Relaxed structures: Pm-3m TlCl(100) on I4/mmm Bi2O2Te(112)

8 cells of TlCl(100) on 3 of Bi2O2Te(112), with [011] along [1-10]; the film is strained by +4.8% and −3.0% in the plane and +0.1% along its normal. The learned potential PET-MAD placed the film on the substrate, for up to three pairs of terminations. DFT then relaxed up to 6 Å on each side of the interface, with the rest of the substrate held and the rest of the film rigid, and the same atoms of each slab alone.

The interface (54 Bi, 40 Cl, 54 O, 27 Te and 40 Tl atoms), relaxed in r2SCAN+rVV10:
215
Lattice="5.6281 0 0 0 20.8315 0 0 0 56" pbc="T T F"
Bi 2.813 0.49 6.99
Bi 2.813 7.434 6.99
Bi 2.813 14.378 6.99
Te 5.622 2.127 7.247
Te 5.622 9.071 7.247
Te 5.622 16.015 7.247
O 1.483 5.734 7.425
O 4.141 5.734 7.424
O 1.483 12.678 7.425
O 4.141 12.678 7.424
O 1.483 19.622 7.425
O 4.141 19.622 7.424
Bi 2.811 4.105 8.121
Bi 2.811 11.049 8.121
Bi 2.811 17.993 8.121
Bi 5.626 6.269 8.954
Bi 5.626 13.213 8.954
Bi 5.626 20.157 8.954
Te 2.813 1.046 9.876
O 1.426 4.499 9.888
O 4.198 4.499 9.887
Te 2.813 7.99 9.876
O 1.426 11.443 9.888
O 4.198 11.443 9.887
Te 2.813 14.934 9.876
O 1.426 18.387 9.888
O 4.198 18.387 9.887
Bi -0.001 2.866 10.615
Bi -0.001 9.81 10.615
Bi -0.001 16.754 10.615
Bi 2.814 5.064 11.661
Bi 2.814 12.008 11.661
Bi 2.814 18.952 11.661
O 1.407 3.371 12.449
O 4.221 3.371 12.449
Te 0 6.843 12.449
O 1.407 10.314 12.449
O 4.221 10.314 12.449
Te 0 13.786 12.449
O 1.407 17.258 12.449
O 4.221 17.258 12.449
Te 0 20.73 12.449
Bi 2.814 1.677 13.237
Bi 2.814 8.621 13.237
Bi 2.814 15.565 13.237
Bi 0 3.924 14.233
Bi 0 10.868 14.233
Bi 0 17.812 14.233
O 1.407 2.23 15.021
O 4.221 2.23 15.021
Te 2.814 5.702 15.021
O 1.407 9.174 15.021
O 4.221 9.174 15.021
Te 2.814 12.646 15.021
O 1.407 16.118 15.021
O 4.221 16.118 15.021
Te 2.814 19.59 15.021
Bi 0 0.536 15.81
Bi 0 7.48 15.81
Bi 0 14.424 15.81
Bi 2.814 2.784 16.806
Bi 2.814 9.727 16.806
Bi 2.814 16.671 16.806
O 1.407 1.09 17.594
O 4.221 1.09 17.594
Te 0 4.562 17.594
O 1.407 8.034 17.594
O 4.221 8.034 17.594
Te 0 11.505 17.594
O 1.407 14.977 17.594
O 4.221 14.977 17.594
Te 0 18.449 17.594
Bi 2.814 6.34 18.382
Bi 2.814 13.284 18.382
Bi 2.814 20.228 18.382
Bi 0 1.643 19.378
Bi 0 8.587 19.378
Bi 0 15.531 19.378
Te 2.814 3.421 20.167
O 1.407 6.893 20.167
O 4.221 6.893 20.167
Te 2.814 10.365 20.167
O 1.407 13.837 20.167
O 4.221 13.837 20.167
Te 2.814 17.309 20.167
O 1.407 20.781 20.167
O 4.221 20.781 20.167
Bi 0 5.199 20.955
Bi 0 12.143 20.955
Bi 0 19.087 20.955
Bi 2.814 0.503 21.951
Bi 2.814 7.447 21.951
Bi 2.814 14.39 21.951
Te 0 2.281 22.739
O 1.407 5.753 22.739
O 4.221 5.753 22.739
Te 0 9.225 22.739
O 1.407 12.697 22.739
O 4.221 12.697 22.739
Te 0 16.169 22.739
O 1.407 19.64 22.739
O 4.221 19.64 22.739
Bi 2.817 4.104 23.503
Bi 2.817 11.059 23.529
Bi 2.817 17.959 23.511
Bi 0.004 6.3 24.599
Bi 0.004 13.283 24.558
Bi 0.005 20.145 24.575
Te 2.818 1.131 25.348
O 1.43 4.639 25.323
O 4.201 4.628 25.325
O 1.437 11.618 25.325
O 4.198 11.614 25.326
Te 2.818 15.021 25.338
O 1.443 18.514 25.295
O 4.197 18.509 25.291
Te 2.807 8.103 25.377
Bi 0.026 2.9 26.195
Bi 0.014 9.908 26.214
Bi 0.019 16.716 26.215
Bi 2.834 18.931 27.03
Bi 2.833 5.025 27.086
Bi 2.827 12.074 27.068
O 1.504 3.378 27.771
O 4.18 3.385 27.795
Te 5.606 6.988 27.811
O 1.487 10.406 27.793
O 4.168 10.406 27.803
O 1.494 17.294 27.788
O 4.17 17.297 27.785
Te 0.001 14.017 27.889
Te 5.624 20.794 27.923
Bi 2.864 1.715 28.273
Bi 2.839 8.762 28.283
Bi 2.842 15.706 28.473
Tl 0.088 18.046 30.168
Tl 0.255 11.959 30.474
Tl 0.29 2.108 30.643
Cl 2.922 17.013 30.921
Tl 0.603 7.023 30.985
Cl 3.217 1.919 31.774
Cl 3.125 12.204 31.767
Cl 0.27 14.787 31.992
Cl 3.441 7.081 32.115
Cl 0.451 20.264 32.217
Cl 0.477 4.447 32.425
Cl 0.451 9.664 32.415
Tl 3.168 14.781 33.348
Tl 3.268 20.147 33.738
Tl 3.286 4.481 33.811
Tl 3.256 9.758 33.8
Tl 0.469 17.349 34.08
Tl 0.449 12.385 34.164
Tl 0.494 1.843 34.263
Tl 0.417 7.129 34.358
Cl 3.291 17.491 35.654
Cl 3.295 1.758 35.805
Cl 3.273 12.378 35.807
Cl 3.296 7.069 35.928
Cl 0.46 14.95 35.93
Cl 0.478 20.024 35.917
Cl 0.479 4.436 36.038
Cl 0.469 9.726 36.022
Tl 0.481 1.863 37.807
Tl 3.295 4.467 37.807
Tl 0.481 7.071 37.807
Tl 3.295 9.675 37.807
Tl 0.481 12.279 37.807
Tl 3.295 14.883 37.807
Tl 0.481 17.487 37.807
Tl 3.295 20.091 37.807
Cl 3.295 1.863 39.706
Cl 0.481 4.467 39.706
Cl 3.295 7.071 39.706
Cl 0.481 9.675 39.706
Cl 3.295 12.279 39.706
Cl 0.481 14.883 39.706
Cl 3.295 17.487 39.706
Cl 0.481 20.091 39.706
Tl 0.481 1.863 41.606
Tl 3.295 4.467 41.606
Tl 0.481 7.071 41.606
Tl 3.295 9.675 41.606
Tl 0.481 12.279 41.606
Tl 3.295 14.883 41.606
Tl 0.481 17.487 41.606
Tl 3.295 20.091 41.606
Cl 3.295 1.863 43.505
Cl 0.481 4.467 43.505
Cl 3.295 7.071 43.505
Cl 0.481 9.675 43.505
Cl 3.295 12.279 43.505
Cl 0.481 14.883 43.505
Cl 3.295 17.487 43.505
Cl 0.481 20.091 43.505
Tl 3.265 4.463 45.178
Tl 3.265 9.671 45.178
Tl 3.265 14.879 45.178
Tl 3.265 20.087 45.178
Tl 0.46 1.86 45.767
Tl 0.46 7.067 45.767
Tl 0.46 12.275 45.767
Tl 0.46 17.483 45.767
Cl 3.287 1.863 47.354
Cl 3.287 7.07 47.354
Cl 3.287 12.278 47.354
Cl 3.287 17.486 47.354
Cl 0.468 4.468 47.55
Cl 0.468 9.676 47.55
Cl 0.468 14.884 47.55
Cl 0.468 20.092 47.55
Tl 3.286 4.461 48.903
Tl 3.286 9.669 48.903
Tl 3.286 14.877 48.903
Tl 3.286 20.084 48.903

The strained slab of Pm-3m TlCl(100) alone (40 Cl and 40 Tl atoms), relaxed in r2SCAN+rVV10:
80
Lattice="5.6281 0 0 0 20.8315 0 0 0 32" pbc="T T F"
Tl 0.484 1.857 6.873
Tl 0.485 7.065 6.873
Tl 0.483 12.273 6.872
Tl 0.485 17.481 6.873
Cl 3.298 1.859 8.19
Cl 3.299 7.068 8.191
Cl 3.298 12.275 8.19
Cl 3.299 17.484 8.19
Cl 0.485 4.463 8.407
Cl 0.485 9.671 8.408
Cl 0.485 14.879 8.408
Cl 0.485 20.086 8.408
Tl 3.3 4.462 9.931
Tl 3.3 9.67 9.931
Tl 3.299 14.878 9.931
Tl 3.299 20.085 9.931
Tl 0.486 1.857 10.543
Tl 0.487 7.066 10.543
Tl 0.486 12.273 10.543
Tl 0.486 17.482 10.544
Cl 3.301 1.859 12.158
Cl 0.487 4.463 12.243
Cl 3.301 7.067 12.158
Cl 0.488 9.671 12.243
Cl 3.301 12.275 12.158
Cl 0.488 14.878 12.244
Cl 3.301 17.482 12.158
Cl 0.486 20.087 12.243
Tl 0.481 1.859 14.119
Tl 3.295 4.463 14.119
Tl 0.481 7.067 14.119
Tl 3.295 9.67 14.119
Tl 0.481 12.274 14.119
Tl 3.295 14.878 14.119
Tl 0.481 17.482 14.119
Tl 3.295 20.086 14.119
Cl 3.295 1.859 16.018
Cl 0.481 4.463 16.018
Cl 3.295 7.067 16.018
Cl 0.481 9.67 16.018
Cl 3.295 12.274 16.018
Cl 0.481 14.878 16.018
Cl 3.295 17.482 16.018
Cl 0.481 20.086 16.018
Tl 0.481 1.859 17.918
Tl 3.295 4.463 17.918
Tl 0.481 7.067 17.918
Tl 3.295 9.67 17.918
Tl 0.481 12.274 17.918
Tl 3.295 14.878 17.918
Tl 0.481 17.482 17.918
Tl 3.295 20.086 17.918
Cl 3.295 1.859 19.817
Cl 0.481 4.463 19.817
Cl 3.295 7.067 19.817
Cl 0.481 9.67 19.817
Cl 3.295 12.274 19.817
Cl 0.481 14.878 19.817
Cl 3.295 17.482 19.817
Cl 0.481 20.086 19.817
Tl 3.265 4.459 21.49
Tl 3.265 9.667 21.49
Tl 3.265 14.875 21.49
Tl 3.265 20.083 21.49
Tl 0.46 1.855 22.079
Tl 0.46 7.063 22.079
Tl 0.46 12.271 22.079
Tl 0.46 17.479 22.079
Cl 3.287 1.858 23.666
Cl 3.287 7.066 23.666
Cl 3.287 12.274 23.666
Cl 3.287 17.482 23.666
Cl 0.468 4.464 23.862
Cl 0.468 9.671 23.862
Cl 0.468 14.879 23.862
Cl 0.468 20.087 23.862
Tl 3.286 4.457 25.215
Tl 3.286 9.664 25.215
Tl 3.286 14.872 25.215
Tl 3.286 20.08 25.215
